Relaxed surfaces of Ho2Cu2Zn (P4/mbm)

Miller indices refer to the conventional cell with roughly a = 7.3 Å, c = 3.7 Å. A slab's termination, or an adsorbate's site, needn't be the most stable one. Unless it was free, the lattice is the bulk crystal's, which may come from another functional.

A (001) slab (12 Cu, 12 Ho and 6 Zn atoms), relaxed in RPBE with the first 14 atoms held:
30
Lattice="7.3667 0 0 0 7.3667 0 0 0 24.8802" pbc="T T F"
Ho 2.384 1.3 6.568
Ho 6.067 2.384 6.568
Ho 1.3 4.983 6.568
Ho 4.983 6.067 6.568
Zn 0 0 8.295
Cu 4.582 0.899 8.308
Cu 0.899 2.785 8.308
Zn 3.683 3.683 8.295
Cu 6.468 4.582 8.308
Cu 2.785 6.468 8.308
Ho 2.376 1.307 10.236
Ho 6.06 2.376 10.236
Ho 1.307 4.99 10.236
Ho 4.99 6.06 10.236
Zn 0 0 12.144
Cu 4.577 0.893 12.144
Cu 0.893 2.79 12.144
Zn 3.683 3.683 12.144
Cu 6.473 4.577 12.144
Cu 2.79 6.473 12.144
Ho 2.399 1.284 14.027
Ho 6.082 2.399 14.027
Ho 1.284 4.968 14.027
Ho 4.968 6.082 14.027
Zn 0 0 15.732
Zn 3.683 3.683 15.732
Cu 4.602 0.919 15.973
Cu 0.919 2.764 15.973
Cu 6.448 4.602 15.973
Cu 2.764 6.448 15.973

A (001) slab with H added as an adsorbate (12 Cu, 1 H, 12 Ho and 6 Zn atoms), relaxed in RPBE with the first 16 atoms held:
31
Lattice="7.3667 0 0 0 7.3667 0 0 0 24.8802" pbc="T T F"
Cu 4.602 0.919 6.407
Cu 0.919 2.764 6.407
Cu 6.448 4.602 6.407
Cu 2.764 6.448 6.407
Zn 0 0 6.648
Zn 3.683 3.683 6.648
Ho 2.399 1.284 8.353
Ho 6.082 2.399 8.353
Ho 1.284 4.968 8.353
Ho 4.968 6.082 8.353
Zn 0 0 10.236
Cu 4.577 0.893 10.236
Cu 0.893 2.79 10.236
Zn 3.683 3.683 10.236
Cu 6.473 4.577 10.236
Cu 2.79 6.473 10.236
Ho 1.282 4.966 12.138
Ho 2.384 1.321 12.153
Ho 6.082 2.399 12.16
Ho 5.004 6.068 12.153
Cu 2.789 6.473 13.935
Zn 7.361 0.004 14.132
Cu 4.585 0.902 14.084
Cu 0.928 2.801 14.13
Zn 3.687 3.677 14.132
Cu 6.485 4.611 14.13
Ho 6.084 2.4 15.825
Ho 2.392 1.199 15.869
Ho 1.367 5.05 15.855
Ho 4.883 6.075 15.869
H 2.838 6.521 16.893

A (001) slab with H added as an adsorbate (12 Cu, 1 H, 12 Ho and 6 Zn atoms), relaxed in RPBE with the first 16 atoms held:
31
Lattice="7.3667 0 0 0 7.3667 0 0 0 24.8802" pbc="T T F"
Cu 4.602 0.919 6.407
Cu 0.919 2.764 6.407
Cu 6.448 4.602 6.407
Cu 2.764 6.448 6.407
Zn 0 0 6.648
Zn 3.683 3.683 6.648
Ho 2.399 1.284 8.353
Ho 6.082 2.399 8.353
Ho 1.284 4.968 8.353
Ho 4.968 6.082 8.353
Zn 0 0 10.236
Cu 4.577 0.893 10.236
Cu 0.893 2.79 10.236
Zn 3.683 3.683 10.236
Cu 6.473 4.577 10.236
Cu 2.79 6.473 10.236
Ho 2.4 1.284 12.142
Ho 4.968 6.083 12.142
Ho 6.068 2.384 12.159
Ho 1.299 4.983 12.159
Cu 0.908 2.777 14.035
Cu 6.46 4.591 14.035
Zn 0 0 14.144
Cu 4.59 0.907 14.1
Zn 3.683 3.683 14.144
Cu 2.777 6.46 14.1
Ho 2.39 1.293 15.813
Ho 4.976 6.074 15.813
Ho 6.137 2.454 15.885
Ho 1.229 4.913 15.886
H 0 3.683 17.267
